Relaxed surfaces of CdIn2Se2S2 (F-43m)

Miller indices refer to the conventional cell with roughly a = 11.2 Å. A slab's termination, or an adsorbate's site, needn't be the most stable one. Unless it was free, the lattice is the bulk crystal's, which may come from another functional.

A (100) slab (8 Cd, 16 In, 16 S and 16 Se atoms), relaxed in r2SCAN with the first 26 atoms held:
56
Lattice="7.9103 0 0 0 15.8207 0 0 0 25.5669" pbc="T T F"
In 0 2.029 11.349
S 1.819 3.955 11.273
S 6.091 3.955 11.273
In 0 5.881 11.349
In 0 9.939 11.349
S 1.819 11.866 11.273
S 6.091 11.866 11.273
In 0 13.792 11.349
Se 1.835 0 11.486
Se 6.075 0 11.486
Se 1.835 7.91 11.486
Se 6.075 7.91 11.486
Cd 3.955 3.955 12.783
Cd 3.955 11.866 12.783
Se 0 1.835 14.081
Se 0 6.075 14.081
Se 0 9.745 14.081
Se 0 13.986 14.081
In 2.029 0 14.218
In 5.881 0 14.218
In 2.029 7.91 14.218
In 5.881 7.91 14.218
S 3.955 1.819 14.294
S 3.955 6.091 14.294
S 3.955 9.73 14.294
S 3.955 14.001 14.294
Se 3.955 5.883 8.094
Se 3.955 9.938 8.094
Se 3.955 2.219 8.201
Se 3.955 13.602 8.201
Cd 0 0 8.348
S 0 2.307 8.638
S 0 13.513 8.638
S 0 5.625 8.693
S 0 10.195 8.693
In 2.105 4.119 8.772
In 5.805 4.119 8.772
In 2.105 11.701 8.772
In 5.805 11.701 8.772
Cd 3.955 0 9.734
Cd 3.955 7.91 9.838
Cd 0 4.053 15.795
Cd 0 11.768 15.795
In 3.955 2.354 16.745
In 3.955 13.467 16.745
In 3.955 6.051 16.824
In 3.955 9.77 16.824
S 2.35 0 16.91
S 5.56 0 16.91
S 2.164 7.91 16.862
S 5.747 7.91 16.862
Cd 0 0 17.151
Se 2.112 4.039 17.437
Se 5.798 4.039 17.437
Se 2.112 11.782 17.437
Se 5.798 11.782 17.437

A (310) slab (12 Cd, 24 In, 24 S and 24 Se atoms), relaxed in r2SCAN with the first 34 atoms held:
84
Lattice="11.1869 0 0 0 17.688 0 0 0 25.1203" pbc="T T F"
S 7.104 7.217 10.721
Se 6.891 16.047 10.728
In 9.752 7.121 10.768
In 4.159 15.873 10.814
Se 1.298 6.948 10.855
S 1.51 15.778 10.862
Se 4.296 0.821 11.548
S 9.677 9.658 11.534
In 7.028 9.705 11.63
In 7.028 0.907 11.722
Cd 5.593 5.306 11.676
Cd 8.39 14.15 11.676
S 9.677 0.955 11.817
Se 4.296 9.792 11.803
Se 1.298 3.665 12.496
In 4.159 12.428 12.537
S 1.51 12.523 12.489
S 7.104 3.396 12.631
In 9.752 3.492 12.583
Se 6.891 12.254 12.624
Se 9.889 6.127 13.317
S 4.083 14.964 13.303
Cd 2.797 1.769 13.445
Cd 0 10.613 13.445
In 1.435 15.012 13.399
In 1.435 6.214 13.49
S 4.083 6.262 13.586
Se 9.889 15.099 13.572
In 9.752 0.046 14.306
S 7.104 0.141 14.258
Se 6.891 8.971 14.265
S 1.51 8.703 14.4
In 4.159 8.798 14.352
Se 1.298 17.561 14.393
Se 6.648 5.738 6.739
S 1.897 5.318 7.044
In 4.149 5.868 7.698
S 9.494 17.002 7.74
Se 4.431 8.439 7.853
Se 4.558 16.927 8.041
In 7.013 7.953 8.277
S 9.552 8.14 8.291
In 7.19 17.209 8.327
Cd 7.867 4.241 8.386
Se 1.26 11.039 8.664
S 1.524 1.945 8.893
In 3.993 1.679 9.097
Se 6.735 2.013 9.121
S 7.264 10.553 9.051
In 9.881 10.577 9.202
In 1.438 4.494 9.311
Se 9.691 13.302 9.497
Cd 10.91 0.175 9.612
S 4.093 4.386 9.797
Cd 2.66 9.04 9.791
Cd 6.307 12.635 9.826
Se 9.91 4.488 9.932
S 4.016 13.426 10.045
In 1.069 13.281 10.116
In 6.663 2.639 15.004
S 9.61 2.494 15.075
Se 4.317 11.431 15.189
Cd 0.713 3.284 15.294
Cd 8.254 6.88 15.33
S 9.686 11.534 15.323
Cd 5.316 15.744 15.508
Se 4.097 2.617 15.623
In 7.031 11.425 15.809
In 4.288 5.342 15.918
Se 1.142 13.906 15.999
In 9.586 14.24 16.023
S 1.671 5.366 16.069
S 7.117 13.974 16.228
Se 6.853 4.88 16.456
Cd 2.274 11.679 16.734
S 3.959 7.78 16.83
In 1.419 7.966 16.843
In 1.597 16.398 16.793
Se 10.151 16.68 17.079
Se 10.024 7.48 17.267
In 9.743 10.052 17.422
S 3.901 16.605 17.38
S 7.49 10.601 18.077
Se 1.054 10.182 18.381

A (100) slab (4 Cd, 8 In, 8 S and 8 Se atoms), relaxed in r2SCAN with the first 14 atoms held:
28
Lattice="7.9103 0 0 0 7.9103 0 0 0 24.2693" pbc="T T F"
Cd 0 3.955 9.987
In 2.029 0 11.349
In 5.881 0 11.349
S 3.955 1.819 11.273
S 3.955 6.091 11.273
Se 0 1.835 11.486
Se 0 6.075 11.486
Cd 3.955 3.955 12.783
Se 1.835 0 14.081
Se 6.075 0 14.081
In 0 2.029 14.218
In 0 5.881 14.218
S 1.819 3.955 14.294
S 6.091 3.955 14.294
Se 2.065 3.955 8.166
Se 5.846 3.955 8.166
Cd 0 0 8.507
S 2.364 0 8.575
S 5.546 0 8.575
In 3.955 2.214 8.816
In 3.955 5.696 8.816
Cd 3.955 0 15.932
S 0 2.19 16.823
In 1.945 3.955 16.845
In 5.965 3.955 16.845
S 0 5.72 16.823
Se 3.955 2.192 17.389
Se 3.955 5.718 17.389

A (311) slab (8 Cd, 16 In, 16 S and 16 Se atoms), relaxed in r2SCAN with the first 22 atoms held:
56
Lattice="7.9103 0 0 -3.9552 13.1178 0 0 0 27.8719" pbc="T T F"
Se 1.835 1.832 12.057
Se 6.075 1.832 12.057
S 3.955 8.538 12.115
Se 0 8.434 12.3
Cd 3.955 5.963 12.57
In 0 3.609 13.046
In -2.029 10.152 12.959
In 2.029 10.152 12.959
Cd 3.955 1.193 13.413
S 3.955 11.83 13.666
S 1.819 5.319 13.936
S 6.091 5.319 13.936
Se 0 11.753 13.865
In 0 7.093 14.689
Se -1.835 8.987 15.43
Se 1.835 8.987 15.43
S 0 2.576 15.488
Se 3.955 2.471 15.673
Cd 0 0 15.943
In 1.926 4.189 16.332
In 5.984 4.189 16.332
In 0 10.764 16.419
S 2.442 4.367 7.14
Se 5.503 7.873 8.326
In 3.462 6.141 8.386
Se 1.81 8.177 8.5
Se -0.025 1.281 8.744
S 4.014 1.464 8.691
In 1.975 3.028 9.188
In 5.873 2.881 9.68
In 3.818 9.354 9.722
Cd -0.298 7.239 9.851
Cd 0.003 12.473 9.935
Se -0.069 4.648 10.405
S 3.934 4.659 10.413
S -2.143 11.234 10.539
S 2.205 11.325 10.593
In 0.088 0.01 11.149
Cd 3.936 8.691 16.96
S -0.039 5.861 17.053
Se 3.958 5.923 17.131
S 1.831 12.514 17.22
S -1.839 12.581 17.269
In 3.982 1.143 18.118
Se 5.983 2.896 18.811
S -0.112 9.722 18.862
Se 2.309 3.239 19.007
Cd -0.944 7.346 18.959
Se 3.876 9.609 19.413
In 4.422 4.927 19.499
In -1.986 11.419 19.532
In 2.106 11.569 19.556
Cd 0.255 1.931 19.882
S 0.069 12.875 20.34
S 5.655 6.447 20.837
Se -3.826 12.793 20.999

A (110) slab (6 Cd, 12 In, 12 S and 12 Se atoms), relaxed in r2SCAN with the first 14 atoms held:
42
Lattice="7.9103 0 0 0 11.1869 0 0 0 24.4261" pbc="T T F"
In 1.926 1.435 11.145
In 5.984 1.435 11.145
S 1.819 4.083 11.145
S 6.091 4.083 11.145
Cd 3.955 5.593 11.145
Cd 0 8.39 11.145
Se 2.12 9.889 11.145
Se 5.79 9.889 11.145
Se 3.955 1.298 12.98
S 0 1.51 12.965
In 0 4.159 13.071
In 3.955 9.752 13.174
Se 0 6.891 13.265
S 3.955 7.104 13.281
Se 1.758 4.532 6.878
Se 6.153 4.532 6.878
S 2.137 9.427 7.12
S 5.774 9.427 7.12
In 2.021 6.999 7.585
In 5.889 6.999 7.585
Cd 3.955 3.526 7.746
Cd 0 10.363 8.076
In 3.955 9.816 9.068
Se 3.955 1.372 9.188
In 0 4.058 9.158
Se 0 6.773 9.192
S 3.955 7.117 9.168
S 0 1.437 9.273
Se 2.065 4.224 14.902
Se 5.845 4.224 14.902
S 1.993 9.713 14.95
S 5.917 9.713 14.95
In 2.015 7.014 15.22
In 5.895 7.014 15.22
Cd 0 0.3 15.35
Cd 3.955 2.327 15.548
In 0 3.979 16.562
In 3.955 9.876 16.609
S 3.955 7.378 16.917
Se 0 6.605 17.047
S 0 1.721 17.366
Se 3.955 0.936 17.694
